Relaxed structures: R-3m ScAlCO(01-12) on P63/mmc MoSe2(0001)

2 cells of ScAlCO(01-12) on 7 of MoSe2(0001), with [2-1-10] along [11-20]; the film is strained by +4.2% and −4.4% in the plane and +0.4% along its normal. The learned potential PET-MAD placed the film on the substrate, for up to three pairs of terminations. DFT then relaxed up to 6 Å on each side of the interface, with the rest of the substrate held and the rest of the film rigid, and the same atoms of each slab alone.

The interface (32 Al, 32 C, 28 Mo, 32 O, 32 Sc and 56 Se atoms), relaxed in r2SCAN+rVV10:
212
Lattice="3.31 0 0 -1.655 20.0656 0 0 0 60.48" pbc="T T F"
Se 1.66 0.955 6.518
Se 0.005 3.822 6.518
Se 1.66 6.688 6.518
Se 0.005 9.555 6.518
Se 1.66 12.421 6.518
Se 0.005 15.288 6.518
Se 1.66 18.154 6.518
Mo 0.003 1.91 8.173
Mo 1.658 4.777 8.173
Mo 0.003 7.643 8.173
Mo 1.658 10.51 8.173
Mo 0.003 13.376 8.173
Mo 1.658 16.243 8.173
Mo 0.003 19.109 8.173
Se 1.657 0.954 9.822
Se 0.002 3.821 9.822
Se 1.657 6.687 9.822
Se 0.002 9.553 9.822
Se 1.657 12.42 9.822
Se 0.002 15.287 9.822
Se 1.657 18.153 9.822
Se 0 1.911 13.107
Se 1.655 4.777 13.107
Se 0 7.644 13.107
Se 1.655 10.51 13.107
Se 0 13.377 13.107
Se 1.655 16.244 13.107
Se 0 19.11 13.107
Mo 1.655 0.955 14.766
Mo 0 3.822 14.766
Mo 1.655 6.689 14.766
Mo 0 9.555 14.766
Mo 1.655 12.422 14.766
Mo 0 15.288 14.766
Mo 1.655 18.155 14.766
Se 0 1.911 16.425
Se 1.655 4.777 16.425
Se 0 7.644 16.425
Se 1.655 10.51 16.425
Se 0 13.377 16.425
Se 1.655 16.244 16.425
Se 0 19.11 16.425
Se 1.655 0.955 19.669
Se 0 3.822 19.669
Se 1.655 6.689 19.669
Se 0 9.555 19.669
Se 1.655 12.422 19.669
Se 0 15.288 19.669
Se 1.655 18.155 19.669
Mo 0 1.911 21.329
Mo 1.655 4.777 21.329
Mo 0 7.644 21.329
Mo 1.655 10.51 21.329
Mo 0 13.377 21.329
Mo 1.655 16.244 21.329
Mo 0 19.11 21.329
Se 1.655 0.955 22.988
Se 0 3.822 22.988
Se 1.655 6.689 22.988
Se 0 9.555 22.988
Se 1.655 12.422 22.988
Se 0 15.288 22.988
Se 1.655 18.155 22.988
Se 1.656 10.49 26.145
Se -0.008 13.369 26.129
Se 0.002 7.591 26.24
Se 1.639 16.247 26.157
Se -0.043 1.911 26.332
Se 1.631 4.737 26.32
Se -0.042 19.13 26.258
Mo 0.003 9.568 27.818
Mo 1.649 12.417 27.787
Mo -0.012 15.262 27.798
Mo 1.655 6.678 27.929
Mo 1.615 18.099 27.871
Mo 1.607 0.945 27.976
Mo -0.03 3.816 27.998
Se 0.011 7.708 29.523
Se 1.658 10.543 29.459
Se -0.008 13.356 29.457
Se 1.642 16.158 29.484
Se -0.048 19.014 29.535
Se -0.048 1.891 29.651
Se 1.628 4.802 29.65
Al 0.163 8.241 32.123
Al -0.597 18.383 32.143
O 0.07 10.017 32.307
O 0.915 0.087 32.368
C 1.069 17.494 32.646
C 1.836 7.4 32.674
Sc 0.391 5.667 33.343
Sc 1.708 10.688 33.327
Sc -0.446 15.749 33.318
Sc 2.546 0.766 33.372
C 2.132 4.258 34.026
C 1.304 14.327 33.993
O -0.046 11.602 34.432
O 0.8 1.589 34.512
Al 1.907 7.703 34.676
Al -0.311 13.379 34.726
Al 1.097 17.762 34.661
Al 0.515 3.347 34.79
O 1.713 9.504 35.015
O 0.893 19.555 35.012
C 0.29 6.844 35.435
C -0.525 16.898 35.421
Sc 0.848 0.283 36.127
Sc 2.072 5.249 36.124
Sc 0.006 10.35 36.117
Sc 1.246 15.279 36.094
C 0.523 3.685 36.803
C -0.299 13.701 36.768
O 2.46 1.044 37.237
O 1.627 11.078 37.229
Al 0.303 7.215 37.428
Al -0.523 17.244 37.422
Al 2.213 2.814 37.579
Al 1.388 12.852 37.566
O 0.076 8.989 37.776
O -0.751 19.021 37.776
C 1.99 6.355 38.229
C 1.163 16.388 38.229
Sc 0.454 4.753 38.892
Sc 1.694 9.771 38.891
Sc -0.374 14.786 38.892
Sc 0.867 19.804 38.891
C 2.225 3.152 39.555
C 1.397 13.185 39.555
O 0.83 0.52 40.005
O 0.002 10.553 40.005
Al 1.999 6.686 40.222
Al 1.171 16.719 40.222
Al 0.604 2.306 40.354
Al -0.223 12.339 40.354
O 1.774 8.473 40.569
O 0.946 18.506 40.569
C 0.378 5.839 41.021
C -0.45 15.872 41.021
Sc 2.151 4.238 41.684
Sc 0.082 9.255 41.684
Sc 1.324 14.27 41.684
Sc -0.746 19.288 41.684
C 0.612 2.636 42.347
C -0.215 12.669 42.347
O 2.527 0.004 42.797
O 1.7 10.037 42.797
Al 0.386 6.171 43.014
Al -0.441 16.203 43.014
Al 2.302 1.79 43.146
Al 1.474 11.823 43.146
O 0.161 7.957 43.362
O -0.666 17.99 43.362
C 2.075 5.323 43.814
C 1.248 15.356 43.814
Sc 0.539 3.722 44.477
Sc 1.779 8.739 44.477
Sc -0.289 13.755 44.477
Sc 0.952 18.772 44.477
C 2.31 2.12 45.14
C 1.482 12.153 45.14
O 0.087 9.521 45.59
O -0.74 19.554 45.59
Al 2.084 5.655 45.807
Al 1.256 15.688 45.807
Al 0.689 1.274 45.939
Al -0.138 11.307 45.939
O 1.859 7.441 46.154
O 1.031 17.474 46.154
C 0.463 4.807 46.607
C -0.365 14.84 46.607
Sc 2.236 3.206 47.27
Sc 0.167 8.223 47.269
Sc 1.409 13.239 47.27
Sc -0.661 18.256 47.269
C 0.697 1.604 47.933
C -0.13 11.637 47.933
O 1.785 9.005 48.383
O 0.957 19.038 48.383
Al 0.471 5.139 48.6
Al -0.356 15.172 48.6
Al 2.387 0.758 48.732
Al 1.559 10.791 48.732
O 0.235 6.915 48.934
O -0.592 16.948 48.934
C 2.163 4.304 49.391
C 1.335 14.337 49.391
Sc 0.62 2.718 50.047
Sc 1.854 7.634 50.03
Sc -0.208 12.751 50.047
Sc 1.027 17.667 50.03
C 2.399 1.093 50.74
C 1.572 11.126 50.74
O 0.146 8.47 51.153
O -0.682 18.503 51.153
Al 2.177 4.602 51.418
Al 1.349 14.635 51.418
Al 0.779 0.239 51.478
Al -0.048 10.272 51.478
O 1.897 6.38 51.73
O 1.07 16.412 51.73
C 0.569 3.668 52.163
C -0.259 13.7 52.163
Sc 2.317 2.27 52.822
Sc 0.15 7.269 52.823
Sc 1.49 12.302 52.822
Sc -0.678 17.302 52.823
C 0.836 0.508 53.513
C 0.009 10.541 53.513
O 1.774 7.922 53.891
O 0.947 17.954 53.891
Al 1.679 9.692 53.971
Al 0.851 19.725 53.971

The strained slab of R-3m ScAlCO(01-12) alone (32 Al, 32 C, 32 O and 32 Sc atoms), relaxed in r2SCAN+rVV10:
128
Lattice="3.31 0 0 -1.655 20.0656 0 0 0 35.84" pbc="T T F"
Al 0.173 8.312 7.039
Al -0.655 18.345 7.039
O 0.904 0.052 7.123
O 0.077 10.085 7.123
C 1.843 7.447 7.484
C 1.015 17.48 7.484
Sc 2.533 0.706 8.18
Sc 0.39 5.677 8.184
Sc 1.706 10.738 8.18
Sc -0.437 15.71 8.184
C 2.123 4.278 8.844
C 1.296 14.311 8.844
O 0.787 1.571 9.293
O -0.04 11.603 9.293
Al 1.907 7.714 9.51
Al 1.08 17.747 9.51
Al 0.512 3.34 9.597
Al -0.315 13.373 9.597
O 1.711 9.514 9.846
O 0.883 19.547 9.846
C 0.29 6.854 10.26
C -0.538 16.887 10.26
Sc 0.832 0.304 10.965
Sc 2.071 5.238 10.952
Sc 0.004 10.337 10.965
Sc 1.244 15.271 10.952
C 0.522 3.662 11.618
C -0.305 13.695 11.618
O 2.452 1.039 12.068
O 1.625 11.072 12.068
Al 0.3 7.208 12.262
Al -0.527 17.241 12.262
Al 2.211 2.811 12.416
Al 1.384 12.844 12.416
O 0.073 8.983 12.614
O -0.754 19.016 12.614
C 1.987 6.349 13.067
C 1.16 16.382 13.067
Sc 0.451 4.748 13.73
Sc 1.691 9.765 13.729
Sc -0.377 14.781 13.73
Sc 0.864 19.798 13.729
C 2.222 3.146 14.393
C 1.394 13.179 14.393
O 0.827 0.515 14.843
O -0.001 10.547 14.843
Al 1.996 6.681 15.06
Al 1.168 16.714 15.06
Al 0.601 2.3 15.192
Al -0.226 12.333 15.192
O 1.771 8.467 15.407
O 0.943 18.5 15.407
C 0.375 5.833 15.86
C -0.453 15.866 15.86
Sc 2.148 4.232 16.523
Sc 0.079 9.249 16.522
Sc 1.321 14.265 16.523
Sc -0.749 19.282 16.522
C 0.609 2.63 17.186
C -0.218 12.663 17.186
O 2.524 -0.001 17.636
O 1.697 10.031 17.636
Al 0.384 6.165 17.852
Al -0.444 16.198 17.852
Al 2.299 1.784 17.985
Al 1.471 11.817 17.985
O 0.158 7.952 18.2
O -0.669 17.984 18.2
C 2.072 5.318 18.652
C 1.245 15.35 18.652
Sc 0.536 3.716 19.315
Sc 1.776 8.734 19.315
Sc -0.292 13.749 19.315
Sc 0.949 18.766 19.315
C 2.307 2.115 19.978
C 1.48 12.147 19.978
O 0.084 9.516 20.428
O -0.743 19.549 20.428
Al 2.081 5.649 20.645
Al 1.253 15.682 20.645
Al 0.686 1.269 20.777
Al -0.141 11.301 20.777
O 1.856 7.436 20.992
O 1.028 17.468 20.992
C 0.46 4.802 21.445
C -0.367 14.834 21.445
Sc 2.233 3.2 22.108
Sc 0.164 8.218 22.108
Sc 1.406 13.233 22.108
Sc -0.664 18.251 22.108
C 0.695 1.599 22.771
C -0.133 11.632 22.771
O 1.782 9 23.221
O 0.954 19.033 23.221
Al 0.469 5.133 23.438
Al -0.359 15.166 23.438
Al 2.384 0.753 23.57
Al 1.556 10.786 23.57
O 0.232 6.909 23.773
O -0.595 16.942 23.773
C 2.16 4.299 24.229
C 1.332 14.332 24.229
Sc 0.617 2.713 24.885
Sc 1.851 7.629 24.868
Sc -0.211 12.746 24.885
Sc 1.024 17.661 24.868
C 2.396 1.088 25.578
C 1.569 11.12 25.578
O 0.143 8.464 25.991
O -0.685 18.497 25.991
Al 0.777 0.234 26.316
Al 2.174 4.597 26.256
Al -0.051 10.266 26.316
Al 1.347 14.629 26.256
O 1.895 6.374 26.569
O 1.067 16.407 26.569
C 0.566 3.662 27.002
C -0.262 13.695 27.002
Sc 2.314 2.264 27.66
Sc 0.147 7.264 27.661
Sc 1.487 12.297 27.66
Sc -0.681 17.297 27.661
C 0.834 0.503 28.351
C 0.006 10.536 28.351
O 1.771 7.916 28.729
O 0.944 17.949 28.729
Al 1.676 9.687 28.81
Al 0.848 19.72 28.81
